Relaxed structures: C2/m TaAs2(20-1) on Fm-3m CoSi2(111)

4 cells of TaAs2(20-1) on 7 of CoSi2(111), with [010] along [1-21]; the film is strained by −3.4% and −4.6% in the plane and +2.0% along its normal. The learned potential PET-MAD placed the film on the substrate, for up to three pairs of terminations. DFT then relaxed up to 6 Å on each side of the interface, with the rest of the substrate held and the rest of the film rigid, and the same atoms of each slab alone.

The interface (48 As, 28 Co, 56 Si and 24 Ta atoms), relaxed in r2SCAN+rVV10:
156
Lattice="0 6.5009 0 -13.1365 -3.2504 0 0 0 38.4" pbc="T T F"
Si -9.389 -1.083 6.841
Si -5.635 -1.083 6.841
Si -11.265 2.168 6.841
Si -7.512 2.168 6.841
Si -3.759 2.168 6.841
Si -0.005 2.168 6.841
Si -1.882 5.418 6.841
Co -11.264 -0.002 7.458
Co -7.511 -0.002 7.458
Co -3.757 -0.002 7.458
Co -9.387 3.248 7.458
Co -5.634 3.249 7.458
Co -1.881 3.248 7.458
Co -0.004 6.499 7.458
Si -11.264 -2.167 8.235
Si -9.387 1.083 8.235
Si -5.634 1.083 8.235
Si -1.881 1.083 8.235
Si -7.51 4.333 8.235
Si -3.757 4.333 8.235
Si -0.004 4.333 8.235
Si -11.263 0.002 9.759
Si -7.509 0.002 9.759
Si -3.756 0.001 9.759
Si -0.003 0.002 9.759
Si -9.386 3.252 9.759
Si -5.633 3.252 9.759
Si -1.88 3.252 9.759
Co -11.266 -2.167 10.531
Co -9.39 1.084 10.531
Co -5.636 1.084 10.531
Co -1.883 1.084 10.531
Co -7.513 4.334 10.531
Co -3.76 4.334 10.531
Co -0.007 4.334 10.531
Si -9.387 -1.083 11.298
Si -5.633 -1.083 11.298
Si -11.263 2.168 11.298
Si -7.51 2.168 11.298
Si -3.757 2.168 11.298
Si -0.003 2.168 11.298
Si -1.88 5.418 11.298
Si -11.281 -2.129 12.803
Si -13.096 1.041 12.813
Si -9.365 1.119 12.805
Si -1.888 1.15 12.817
Si -5.627 1.152 12.816
Si -7.552 4.296 12.813
Si -3.758 4.263 12.812
Co -5.643 -1.099 13.501
Co -1.869 5.396 13.496
Co -9.457 -1.06 13.633
Co -11.192 2.187 13.618
Co -7.503 2.187 13.785
Co -3.763 2.189 13.842
Co -0.015 2.183 13.778
Si -7.505 -0.054 14.09
Si -3.753 -0.057 14.079
Si -0.003 6.443 14.083
Si -11.275 0.087 14.445
Si -9.382 3.332 14.445
Si -5.632 3.373 14.47
Si -1.889 3.369 14.463
Si -5.615 -0.8 15.776
Si -1.903 5.71 15.768
Si -9.47 -0.891 15.91
Si -11.191 2.367 15.899
Si -7.491 2.608 16.032
Si -0.038 2.615 16.023
Si -3.757 2.708 16.13
Co -13.107 -2.852 16.192
Co -7.554 0.387 16.203
Co -3.757 0.481 16.172
Co -11.315 0.282 16.932
Co -5.673 3.71 16.906
Co -1.86 3.709 16.886
Co -9.341 3.516 16.959
Si -5.654 1.363 17.078
Si -1.861 1.355 17.118
Si -13.131 1.679 17.24
Si -11.329 -2.015 17.268
Si -7.547 -1.573 17.262
Si -9.328 1.22 17.324
Si -3.749 5.089 17.447
As -12.159 -0.84 19.236
As -8.507 2.456 19.228
As -5.56 3.911 19.257
As -1.893 3.893 19.267
As -8.384 -0.936 19.413
As -5.577 0.727 19.354
As -1.874 0.704 19.406
As -12.292 2.313 19.373
Ta -10.371 -2.546 20.082
Ta -10.283 0.715 20.061
Ta -3.73 5.557 20.149
Ta -3.725 2.318 20.231
Ta -6.494 -0.932 21.237
Ta -6.516 2.333 21.224
Ta -13.063 -2.543 21.266
Ta -13.057 0.704 21.262
As -8.401 0.706 21.861
As -1.803 2.334 21.914
As -8.418 3.954 21.856
As -1.814 5.57 21.893
As -11.102 -0.915 22.07
As -4.577 0.697 22.131
As -11.116 2.322 22.078
As -4.572 3.954 22.118
As -12.823 -2.545 23.993
As -6.265 -0.921 23.993
As -12.825 0.708 23.995
As -6.257 2.331 23.984
As -8.987 0.708 24.204
As -2.419 2.333 24.204
As -8.987 3.958 24.204
As -2.419 5.583 24.204
Ta -10.904 -0.921 24.836
Ta -4.335 0.704 24.836
Ta -10.904 2.33 24.836
Ta -4.335 3.955 24.836
Ta -7.05 0.708 25.973
Ta -0.481 2.333 25.973
Ta -7.05 3.958 25.973
Ta -0.481 5.584 25.973
As -8.964 -0.929 26.605
As -2.396 0.696 26.605
As -8.964 2.322 26.605
As -2.396 3.947 26.605
As -11.702 -2.54 26.836
As -5.134 -0.914 26.836
As -11.702 0.711 26.836
As -5.134 2.336 26.836
As -6.807 0.707 28.675
As -0.239 2.333 28.675
As -6.807 3.958 28.675
As -0.239 5.583 28.675
As -9.549 -0.919 28.914
As -2.981 0.706 28.914
As -9.549 2.332 28.914
As -2.981 3.957 28.914
Ta -11.452 -2.543 29.564
Ta -4.884 -0.918 29.564
Ta -11.452 0.707 29.564
Ta -4.884 2.333 29.564
Ta -7.61 -0.915 30.64
Ta -1.042 0.71 30.64
Ta -7.61 2.335 30.64
Ta -1.042 3.96 30.64
As -9.498 0.709 31.403
As -2.93 2.334 31.403
As -9.498 3.959 31.403
As -2.93 5.584 31.403
As -12.28 -0.913 31.623
As -5.712 0.713 31.623
As -12.28 2.338 31.623
As -5.712 3.963 31.623

The strained slab of C2/m TaAs2(20-1) alone (48 As and 24 Ta atoms), relaxed in r2SCAN+rVV10:
72
Lattice="0 6.5009 0 -13.1365 -3.2504 0 0 0 25.6" pbc="T T F"
As -12.272 -0.898 6.628
As -8.445 -0.894 6.643
As -5.705 0.727 6.628
As -1.877 0.731 6.644
As -12.272 2.352 6.628
As -8.445 2.356 6.643
As -5.705 3.977 6.628
As -1.877 3.981 6.644
Ta -10.318 -2.524 7.521
Ta -3.75 -0.898 7.521
Ta -10.318 0.727 7.521
Ta -3.75 2.352 7.521
Ta -13.071 -2.523 8.643
Ta -6.503 -0.898 8.643
Ta -13.07 0.727 8.643
Ta -6.503 2.352 8.643
As -8.411 0.725 9.252
As -1.842 2.351 9.252
As -8.411 3.976 9.252
As -1.842 5.601 9.252
As -11.136 -0.898 9.489
As -4.569 0.728 9.489
As -11.136 2.353 9.489
As -4.568 3.978 9.489
As -12.831 -2.523 11.372
As -6.262 -0.897 11.372
As -12.831 0.728 11.372
As -6.262 2.353 11.372
As -8.995 0.729 11.596
As -2.426 2.354 11.596
As -8.995 3.979 11.596
As -2.426 5.605 11.596
Ta -10.911 -0.899 12.228
Ta -4.343 0.726 12.228
Ta -10.911 2.351 12.228
Ta -4.343 3.976 12.228
Ta -7.057 0.729 13.365
Ta -0.489 2.355 13.365
Ta -7.057 3.98 13.365
Ta -0.489 5.605 13.365
As -8.972 -0.908 13.997
As -2.404 0.718 13.997
As -8.972 2.343 13.997
As -2.404 3.968 13.997
As -11.709 -2.518 14.227
As -5.141 -0.893 14.227
As -11.709 0.732 14.227
As -5.141 2.357 14.227
As -6.815 0.729 16.067
As -0.247 2.354 16.067
As -6.815 3.979 16.067
As -0.247 5.604 16.067
As -9.556 -0.898 16.305
As -2.988 0.728 16.305
As -9.556 2.353 16.305
As -2.988 3.978 16.305
Ta -11.46 -2.522 16.956
Ta -4.891 -0.896 16.956
Ta -11.46 0.729 16.956
Ta -4.891 2.354 16.956
Ta -7.617 -0.894 18.032
Ta -1.049 0.731 18.032
Ta -7.617 2.356 18.032
Ta -1.049 3.981 18.032
As -9.505 0.73 18.795
As -2.937 2.355 18.795
As -9.505 3.981 18.795
As -2.937 5.606 18.795
As -12.287 -0.891 19.015
As -5.719 0.734 19.015
As -12.287 2.359 19.015
As -5.719 3.984 19.015
